Relaxed surfaces of Ho5PdSb2 (Pnma)

Miller indices refer to the conventional cell with roughly a = 12.1 Å, b = 8.9 Å, c = 7.9 Å. A slab's termination, or an adsorbate's site, needn't be the most stable one. Unless it was free, the lattice is the bulk crystal's, which may come from another functional.

A (001) slab with OH added as an adsorbate (1 H, 20 Ho, 1 O, 4 Pd and 8 Sb atoms), relaxed in RPBE with the first 16 atoms held:
34
Lattice="9.0011 0 0 0 12.2805 0 0 0 22.2597" pbc="T T F"
Ho 0.317 7.135 6.551
Ho 4.184 7.135 6.551
Ho 6.751 3.662 6.745
Ho 2.25 3.864 7.043
Pd 6.751 6.296 7.396
Sb 0.036 10.079 7.47
Sb 4.464 10.079 7.47
Ho 6.751 12.125 7.538
Ho 2.25 12.196 8.111
Sb 4.561 2.016 8.189
Sb 8.941 2.016 8.189
Pd 2.25 6.125 8.488
Ho 6.751 8.533 9.146
Ho 4.913 5.234 9.339
Ho 8.588 5.234 9.339
Ho 2.25 8.791 9.348
Ho 2.25 2.656 10.401
Ho 4.93 11.376 10.428
Ho 8.571 11.375 10.428
Ho 6.751 2.371 10.614
Pd 2.25 12.226 11.083
Sb 4.532 8.162 11.602
Sb 8.969 8.161 11.6
Ho 2.25 6.041 11.665
Ho 6.751 5.982 12.224
Sb 0.028 3.903 12.302
Sb 4.473 3.903 12.301
Pd 6.75 0.165 12.433
Ho 2.249 10.153 12.803
Ho 6.751 9.807 13.006
Ho 0.41 0.948 13.213
Ho 4.089 0.949 13.213
O 2.25 12.077 14.348
H 2.25 11.904 15.31

A (011) slab (40 Ho, 8 Pd and 16 Sb atoms, net moment 8.1 μB), relaxed in r2SCAN+rVV10:
64
Lattice="11.8147 0 0 0 12.0515 0 0 0 26.419" pbc="T T F"
Sb 4.784 2.126 7.643
Sb 10.691 3.9 7.643
Ho 1.688 2.527 8.197
Ho 7.596 3.499 8.197
Ho 10.148 0.858 8.272
Ho 4.24 5.167 8.272
Ho 6.679 0.048 8.921
Ho 0.771 5.978 8.921
Ho 9.248 6.751 8.944
Ho 3.34 11.326 8.944
Pd 0.654 0.257 9.434
Pd 6.562 5.769 9.434
Sb 2.932 8.092 9.669
Sb 8.84 9.985 9.669
Ho 6.022 8.607 9.769
Ho 0.114 9.471 9.769
Sb 8.252 1.995 10.78
Ho 5.163 2.554 10.785
Ho 11.07 3.471 10.785
Sb 2.344 4.031 10.78
Pd 10.623 6.218 11.239
Pd 4.715 11.859 11.239
Ho 4.526 6.055 11.538
Ho 10.434 12.022 11.538
Ho 2.015 0.875 11.682
Ho 7.922 5.151 11.682
Ho 1.273 6.818 12.348
Ho 7.18 11.259 12.348
Ho 9.435 8.428 12.467
Ho 3.527 9.649 12.467
Sb 6.309 8.148 12.838
Sb 0.402 9.929 12.838
Sb 11.413 2.123 13.581
Sb 5.506 3.903 13.581
Ho 8.288 2.402 13.953
Ho 2.38 3.623 13.953
Ho 4.635 0.793 14.071
Ho 10.542 5.233 14.071
Ho 3.892 6.901 14.737
Ho 9.8 11.176 14.737
Ho 1.381 0.03 14.881
Ho 7.289 5.996 14.881
Pd 7.099 0.193 15.18
Pd 1.192 5.833 15.18
Sb 9.47 8.021 15.64
Ho 0.745 8.58 15.634
Ho 6.652 9.497 15.634
Sb 3.563 10.057 15.64
Sb 2.975 2.066 16.75
Ho 11.7 2.581 16.65
Ho 5.793 3.445 16.65
Sb 8.882 3.959 16.75
Pd 5.253 6.283 16.985
Pd 11.16 11.794 16.985
Ho 8.475 0.726 17.476
Ho 2.567 5.3 17.476
Ho 11.043 6.073 17.498
Ho 5.136 12.004 17.498
Ho 7.574 6.884 18.147
Ho 1.667 11.193 18.147
Ho 4.219 8.553 18.222
Ho 10.126 9.525 18.222
Sb 1.124 8.152 18.776
Sb 7.031 9.925 18.776

A (221) slab (80 Ho, 16 Pd and 32 Sb atoms, net moment 11.8 μB), relaxed in r2SCAN+rVV10:
128
Lattice="14.9149 0 0 5.177 17.3178 0 0 0 28.0251" pbc="T T F"
Sb 11.414 14.459 7.802
Ho 14.265 15.62 7.768
Pd 4.159 7.12 7.874
Sb 8.849 5.642 7.96
Sb 4.662 1.335 8.388
Sb 7.292 9.993 8.377
Ho 9.668 11.917 8.441
Ho 7.257 3.084 8.537
Ho 13.657 12.106 8.457
Ho 4.016 4.418 8.764
Ho 10.734 3.229 8.923
Ho 4.255 9.828 8.852
Pd 9.035 0.926 9.035
Ho 17.087 13.401 9.103
Ho 5.109 16.142 9.119
Ho 1.735 1.75 9.177
Ho 14.491 4.581 9.214
Ho 8.782 15.689 9.211
Ho 5.968 12.785 9.321
Ho 6.452 7.088 9.387
Ho 9.945 8.287 9.361
Sb 16.158 10.396 9.61
Sb 13.53 1.708 9.688
Ho 17 7.155 9.706
Pd 11.778 10.669 9.703
Ho 12.009 16.851 10.043
Ho 16.374 16.919 10.14
Ho 13.619 8.608 10.156
Sb 12.074 5.893 10.432
Pd 1.92 4.361 10.487
Sb 14.534 14.428 10.58
Ho 11.605 13.496 10.757
Pd 18.868 14.465 10.856
Ho 9.099 5.321 11.025
Sb 6.153 4.442 11.087
Sb 8.604 13.098 11.063
Ho 4.389 1.849 11.502
Ho 7.116 10.279 11.529
Ho 8.751 1.967 11.637
Sb 4.553 8.439 11.613
Sb 7.2 17.162 11.568
Ho 3.801 11.639 11.81
Pd 8.923 8.109 12
Ho 14.439 11.701 12.069
Ho 12.047 3.278 12.208
Ho 10.765 10.34 12.172
Ho 19.106 17.151 12.233
Ho 14.816 6.045 12.284
Ho 15.683 2.748 12.475
Ho 3.54 5.516 12.475
Ho 16.521 9.025 12.461
Ho 6.193 14.347 12.564
Ho 9.901 15.682 12.665
Pd 6.619 0.585 12.779
Ho 16.898 14.388 12.859
Sb 11.021 0.319 13.144
Sb 13.52 8.928 13.228
Ho 6.849 6.744 13.265
Ho 11.148 6.878 13.298
Ho 13.58 15.784 13.278
Sb 12.08 12.984 13.736
Pd 16.669 11.643 13.806
Ho 6.494 3.318 13.924
Sb 9.479 4.267 13.865
Ho 9.037 12.619 14.101
Pd 13.777 4.293 14.219
Sb 6.052 11.67 14.16
Sb 3.451 2.952 14.289
Ho 1.951 0.153 14.747
Ho 4.383 9.058 14.727
Sb 16.926 7.009 14.797
Ho 8.683 9.192 14.76
Sb 19.425 15.618 14.881
Ho 13.548 1.549 15.166
Pd 8.912 15.351 15.246
Ho 5.63 0.254 15.36
Ho 9.338 1.59 15.461
Ho 13.924 6.912 15.564
Ho 11.991 10.421 15.55
Ho 14.763 13.189 15.55
Ho 15.63 9.892 15.741
Ho 18.399 12.658 15.817
Ho 16.517 16.104 15.792
Ho 4.766 5.596 15.853
Ho 16.007 4.235 15.956
Pd 6.608 7.828 16.025
Ho 11.73 4.297 16.215
Sb 10.978 7.498 16.412
Ho 6.78 13.969 16.388
Ho 8.415 5.657 16.496
Ho 11.142 14.087 16.523
Sb 13.508 16.092 16.457
Sb 9.378 11.495 16.938
Sb 6.927 2.838 16.962
Ho 6.433 10.615 17
Pd 11.578 1.472 17.169
Ho 3.926 2.44 17.268
Sb 0.997 1.509 17.445
Pd 13.611 11.576 17.538
Sb 3.457 10.044 17.593
Ho 16.826 7.328 17.869
Ho 19.249 16.335 17.885
Ho 8.699 16.403 17.982
Pd 3.753 5.268 18.322
Ho 13.446 8.782 18.32
Sb 16.916 14.228 18.337
Sb 14.288 5.541 18.415
Ho 9.079 8.849 18.638
Ho 9.563 3.151 18.704
Ho 5.586 7.65 18.664
Ho 6.749 0.248 18.814
Ho 15.955 11.355 18.811
Ho 13.796 14.186 18.849
Ho 13.358 2.535 18.922
Ho 15.599 17.112 18.906
Pd 6.496 15.011 18.99
Ho 4.797 12.707 19.102
Ho 11.276 6.109 19.173
Ho 11.515 11.518 19.261
Ho 8.274 12.852 19.488
Ho 1.874 3.83 19.568
Ho 5.863 4.02 19.584
Sb 8.239 5.944 19.648
Sb 10.869 14.602 19.637
Sb 6.682 10.295 20.065
Sb 4.117 1.478 20.223
Pd 11.372 8.817 20.151
Ho 1.266 0.316 20.257

A (001) slab (40 Ho, 8 Pd and 16 Sb atoms, net moment 4.3 μB), relaxed in r2SCAN+rVV10:
64
Lattice="8.7872 0 0 0 12.0515 0 0 0 30.0701" pbc="T T F"
Ho 4.63 11.087 7.771
Ho 8.55 11.087 7.771
Ho 2.197 2.476 7.978
Ho 6.59 2.273 8.314
Sb 4.421 8.144 8.629
Sb 8.759 8.144 8.629
Ho 2.197 6.091 8.692
Pd 2.197 11.972 8.782
Ho 6.59 6.075 9.261
Sb 0.072 4.013 9.599
Sb 4.322 4.013 9.599
Pd 6.59 12.017 9.611
Ho 2.197 9.631 10.261
Ho 6.59 9.363 10.498
Ho 0.302 0.898 10.567
Ho 4.092 0.898 10.567
Ho 0.404 6.821 11.557
Ho 3.989 6.821 11.557
Ho 6.59 3.56 11.764
Ho 2.197 3.667 11.967
Pd 6.59 6.31 12.331
Sb 0.059 9.957 12.592
Sb 4.335 9.957 12.592
Ho 6.59 12.035 12.783
Ho 2.197 0.011 13.392
Sb 4.464 2.11 13.556
Sb 8.717 2.11 13.556
Pd 2.197 5.856 13.727
Ho 6.59 8.443 14.191
Ho 2.197 8.599 14.382
Ho 4.815 5.218 14.481
Ho 8.366 5.218 14.481
Ho 4.815 11.244 15.59
Ho 8.366 11.244 15.59
Ho 2.197 2.573 15.688
Ho 6.59 2.417 15.879
Pd 2.197 11.882 16.343
Sb 4.464 8.136 16.514
Sb 8.717 8.136 16.514
Ho 2.197 6.036 16.678
Ho 6.59 6.01 17.287
Sb 0.059 3.931 17.479
Sb 4.335 3.931 17.479
Pd 6.59 0.285 17.739
Ho 2.197 9.692 18.103
Ho 6.59 9.586 18.307
Ho 0.404 0.795 18.513
Ho 3.989 0.795 18.513
Ho 0.302 6.923 19.503
Ho 4.092 6.923 19.503
Ho 6.59 3.337 19.573
Ho 2.197 3.605 19.809
Pd 6.59 5.991 20.459
Sb 0.072 10.039 20.471
Sb 4.322 10.039 20.471
Ho 6.59 0.049 20.809
Pd 2.197 5.947 21.288
Ho 2.197 0.065 21.378
Sb 4.421 2.118 21.441
Sb 8.759 2.118 21.441
Ho 6.59 8.299 21.757
Ho 2.197 8.501 22.093
Ho 4.63 5.062 22.299
Ho 8.55 5.062 22.299

A (111) slab (40 Ho, 8 Pd and 16 Sb atoms, net moment 7.9 μB), relaxed in r2SCAN+rVV10:
64
Lattice="11.8147 0 0 5.2793 13.4068 0 0 0 24.8225" pbc="T T F"
Sb 8.179 11.396 7.691
Ho 13.163 8.158 8.103
Ho 11.212 11.998 8.132
Pd 4.018 9.049 8.227
Ho 3.331 1.167 8.277
Ho 10.126 2.914 8.323
Sb 4.735 4.283 8.284
Ho 9.684 8.803 8.252
Ho 5.413 12.576 8.288
Sb 14.097 13.099 8.392
Ho 6.704 1.962 8.564
Ho 13.508 4.439 9.002
Sb 10.742 5.967 8.984
Pd 12.445 1.838 9.124
Ho 7.527 5.537 9.288
Ho 6.561 9.161 9.477
Ho 4.007 6.879 10.047
Ho 14.694 10.485 10.189
Sb 11.555 10.001 10.379
Pd 4.748 0.67 10.546
Ho 8.815 11.516 10.831
Ho 10.398 0.759 10.883
Sb 8.246 3.004 11.019
Sb 5.653 11.676 11.198
Ho 5.154 3.397 11.305
Ho 12.583 7.223 11.279
Ho 12.475 13.064 11.319
Ho 2.01 1.44 11.42
Pd 6.436 6.94 11.42
Ho 9.172 8.01 11.528
Ho 11.031 4.209 11.702
Sb 2.325 4.641 11.992
Sb 14.769 8.766 12.831
Ho 6.063 9.198 13.121
Ho 7.922 5.397 13.295
Pd 10.658 6.466 13.402
Ho 15.084 11.967 13.402
Ho 4.619 0.343 13.504
Ho 4.511 6.184 13.543
Ho 11.94 10.01 13.517
Sb 11.441 1.731 13.625
Sb 8.848 10.403 13.804
Ho 6.696 12.648 13.94
Ho 8.279 1.891 13.992
Pd 12.347 12.737 14.277
Sb 5.539 3.406 14.444
Ho 2.4 2.922 14.633
Ho 13.087 6.528 14.776
Ho 10.533 4.246 15.346
Ho 9.567 7.87 15.535
Pd 4.649 11.569 15.698
Sb 6.352 7.439 15.839
Ho 3.586 8.968 15.82
Ho 10.39 11.445 16.259
Sb 2.997 0.308 16.431
Ho 11.681 0.831 16.534
Sb 12.359 9.124 16.538
Ho 6.968 10.493 16.499
Ho 13.763 12.239 16.546
Pd 13.076 4.358 16.595
Ho 7.41 4.604 16.57
Ho 5.882 1.409 16.691
Ho 3.931 5.249 16.72
Sb 8.915 2.011 17.132

A (411) slab (80 Ho, 16 Pd and 32 Sb atoms, net moment 12.6 μB), relaxed in r2SCAN+rVV10:
128
Lattice="11.8147 0 0 -2.5123 26.406 0 0 0 26.0816" pbc="T T F"
Ho 3.236 3.625 7.953
Sb 6.818 22.144 8.034
Ho 5.177 19.548 8.231
Sb -2.159 25.604 8.239
Ho 0.879 25.812 8.177
Ho 6.831 3.773 8.338
Sb 1.646 8.503 8.459
Ho -0.36 16.493 8.562
Pd 5.36 16.715 8.57
Ho -2.003 22.447 8.651
Ho 10.216 5.05 8.822
Ho 1.247 11.505 8.768
Sb 4.253 12.073 8.756
Pd 4.702 1.705 9.137
Pd 0.613 3.599 9.139
Ho 10.56 8.74 9.058
Ho 6.573 14.31 9.099
Ho 10.46 1.577 9.206
Ho 4.097 22.918 9.151
Ho 7.165 0.457 9.255
Sb -1.429 19.461 9.277
Ho 8.036 17.38 9.352
Sb 4.863 5.859 9.511
Ho 3.163 14.822 9.486
Sb 0.976 23.002 9.495
Ho 4.427 8.996 9.617
Pd 9.425 15.036 9.729
Ho 1.653 19.961 9.661
Sb 7.633 9.38 9.932
Ho 9.341 12.15 10.012
Ho 7.334 24.546 10.139
Ho 1.707 5.917 10.18
Ho 2.018 1.677 10.404
Ho 7.545 20.556 10.68
Sb 8.332 3.243 10.911
Sb 1.699 17.102 10.869
Ho 7.565 6.413 11.007
Ho 0.055 14.292 11.009
Ho -1.08 24.793 11.034
Ho 4.864 17.423 11.119
Sb 4.386 20.485 11.1
Pd -0.073 11.435 11.17
Ho 6.035 11.643 11.207
Pd 4.604 24.743 11.181
Ho 5.233 3.329 11.422
Sb 10.733 6.765 11.416
Ho 2.142 26.092 11.407
Ho 1.341 9.08 11.658
Pd 8.752 22.789 11.809
Ho 2.713 12.216 11.949
Ho -0.603 21.397 11.921
Ho -1.048 17.835 11.963
Sb 5.04 14.471 12.088
Sb 11.372 0.605 12.152
Ho 11.148 3.712 12.173
Ho 8.257 14.853 12.241
Ho 2.546 22.676 12.179
Ho 9.656 9.538 12.292
Pd 4.061 9.784 12.383
Sb 7.625 17.971 12.441
Ho 8.218 0.512 12.621
Sb 2.41 4.016 12.634
Ho 4.059 6.881 12.59
Ho 5.97 22.995 12.946
Ho 2.076 19.364 13.136
Sb 8.149 11.937 13.447
Ho 6.5 9.072 13.492
Ho 2.341 15.441 13.46
Sb 0.421 24.388 13.64
Pd 6.497 6.169 13.698
Ho 2.301 1.1 13.84
Ho 0.903 6.416 13.79
Ho -0.59 12.241 13.908
Sb -0.813 15.348 13.93
Ho 5.501 19.683 13.903
Sb 5.518 1.482 13.993
Ho 7.846 3.737 14.133
Ho 9.094 24.524 14.119
Ho 8.649 20.963 14.161
Pd -0.706 19.57 14.273
Ho 9.218 6.873 14.424
Sb -0.174 9.188 14.665
Ho 5.326 12.624 14.659
Ho 5.905 16.267 14.675
Ho 4.523 4.311 14.874
Pd 10.632 4.518 14.912
Pd 3.443 17.616 14.901
Ho 9.126 17.566 15.048
Sb 3.66 21.874 14.981
Ho 3.182 24.936 14.962
Ho 10.503 1.661 15.073
Ho 2.993 9.54 15.075
Sb 2.227 12.71 15.171
Sb 6.347 25.257 15.212
Ho 0.501 21.803 15.402
Ho 8.541 14.277 15.678
Ho 8.852 10.036 15.901
Ho 0.713 17.813 15.942
Ho 1.218 3.804 16.07
Sb 2.925 6.573 16.149
Pd 1.134 0.917 16.352
Ho 6.394 22.398 16.421
Ho 6.132 6.957 16.464
Ho 7.395 1.131 16.596
Sb 5.695 10.094 16.571
Sb 7.071 19.357 16.586
Ho 0.011 24.979 16.73
Ho 3.393 15.497 16.827
Sb 9.476 22.898 16.805
Pd 9.945 12.354 16.943
Pd 5.857 14.248 16.944
Ho 0.099 14.376 16.876
Ho 3.95 19.442 16.93
Ho 3.986 1.643 16.982
Ho -0.001 7.213 17.024
Sb 6.305 3.88 17.326
Ho 9.311 4.448 17.314
Ho 0.343 10.903 17.26
Ho -1.765 19.912 17.431
Pd 2.686 25.644 17.511
Ho 8.406 25.866 17.519
Sb 8.913 7.45 17.622
Ho 3.728 12.181 17.744
Sb 10.205 16.755 17.843
Ho 7.167 16.547 17.905
Ho 2.87 22.811 17.85
Sb 1.228 20.215 18.047
Ho 7.322 12.328 18.128

A (321) slab (80 Ho, 16 Pd and 32 Sb atoms, net moment 16 μB), relaxed in r2SCAN+rVV10:
128
Lattice="16.8768 0 0 -2.8164 17.8543 0 0 0 26.3306" pbc="T T F"
Pd 8.261 16.37 7.89
Ho -0.444 13.753 7.981
Ho 0.589 4.183 8.417
Pd 0.197 16.5 8.382
Ho 4.989 11.98 8.54
Ho 6.477 3.225 8.618
Sb 14.272 8.307 8.726
Ho 1.372 0.911 8.808
Ho 9.816 0.979 8.78
Sb 12.471 2.473 8.823
Ho 7.767 6.97 8.821
Sb 11.029 11.363 8.815
Sb 12.903 17.131 8.811
Ho 9.097 13.825 8.904
Sb 6.873 0.167 8.988
Sb 5.343 8.98 9.033
Ho 13.692 5.272 9.133
Ho 3.986 6.147 9.072
Ho 8.145 10.403 9.07
Ho -0.509 10.47 9.132
Sb 2.047 12.218 9.102
Ho 2.518 15.329 9.137
Sb 3.448 3.162 9.181
Ho 12.594 14.072 9.25
Ho 6.084 15.432 9.32
Ho 9.973 4.364 9.428
Ho 11.213 8.195 9.619
Ho 9.954 17.291 9.82
Ho 0.426 7.157 9.967
Pd -1.915 12.938 10.104
Pd 6.938 12.808 10.214
Ho 15.327 2.122 10.298
Pd 7.255 4.952 10.518
Ho -1.252 15.745 10.498
Pd 15.956 4.916 10.685
Ho 4.285 0.6 10.813
Ho 13.399 10.664 10.88
Ho 2.859 9.776 10.955
Ho 4.125 13.423 11.509
Sb 10.585 14.732 11.528
Ho 8.134 2.311 11.574
Sb 11.886 5.754 11.569
Sb 8.777 8.763 11.592
Sb 7.358 17.614 11.623
Ho 1.513 3.84 11.673
Ho 5.995 7.406 11.691
Ho 14.415 7.451 11.686
Ho 0.336 12.64 11.729
Ho 9.985 11.624 11.81
Ho 11.679 2.539 11.92
Sb 3.004 6.674 11.876
Ho 4.344 16.863 11.856
Ho 12.791 16.899 11.893
Sb 1.349 0.718 11.966
Ho 5.103 3.996 11.99
Sb -0.182 9.564 12.04
Ho 6.247 10.81 12.06
Sb 1.574 15.534 12.055
Ho 7.543 14.507 12.375
Ho 8.953 5.775 12.584
Ho 13.746 13.608 12.658
Pd 14.12 1.41 12.798
Pd 5.913 1.447 13.076
Ho 14.783 4.209 13.111
Ho 11.579 8.599 13.22
Pd 3.572 11.361 13.255
Pd 12.242 11.398 13.533
Ho 0.532 7.033 13.747
Ho 9.8 17.054 13.672
Ho -0.874 16.155 13.956
Ho 3.239 1.997 14.271
Sb 9.667 3.244 14.291
Ho 4.382 8.812 14.341
Sb 5.095 15.128 14.276
Ho 14.683 10.269 14.411
Sb 8.136 12.09 14.365
Ho 10.754 13.763 14.437
Ho 16.377 1.184 14.521
Sb 6.482 6.133 14.455
Ho 2.324 13.799 14.474
Ho 9.149 0.168 14.602
Ho 3.49 5.402 14.64
Ho 11.947 5.357 14.645
Sb 0.709 4.044 14.738
Ho 7.972 8.968 14.658
Sb -0.689 13.048 14.708
Sb 14.476 7.054 14.762
Ho 1.351 10.497 14.757
Sb 12.96 15.93 14.803
Ho 2.544 17.24 14.821
Ho 6.626 3.032 15.376
Ho 12.963 2.143 15.45
Ho 5.2 12.208 15.517
Pd 10.406 7.892 15.646
Pd 2.23 7.856 15.813
Ho 7.92 14.918 15.832
Ho 11.035 10.686 16.033
Pd 2.547 0 16.116
Pd 8.584 17.725 16.227
Ho 9.059 5.65 16.364
Ho 13.592 13.371 16.51
Ho 15.149 4.613 16.711
Ho -0.488 8.444 16.903
Ho 0.585 15.231 17.01
Sb 6.037 9.646 17.149
Ho 10.952 16.59 17.08
Sb 7.438 0.59 17.228
Ho 9.994 2.338 17.198
Ho 12.67 7.535 17.198
Ho 4.151 15.333 17.193
Ho 1.341 2.405 17.26
Sb 4.142 3.828 17.297
Ho 5.499 6.661 17.259
Sb 2.612 12.64 17.343
Ho -2.428 16.837 17.427
Sb 15.333 1.445 17.516
Ho 1.718 5.838 17.51
Sb 13.891 10.334 17.508
Ho 8.114 11.897 17.523
Sb 10.642 13.531 17.519
Sb 12.09 4.5 17.605
Ho -0.331 11.829 17.55
Ho 3.008 9.583 17.713
Ho 4.496 0.827 17.791
Ho 8.896 8.625 17.913
Pd 6.472 14.162 17.949
Pd -1.592 14.293 18.441
Ho 7.113 16.909 18.35
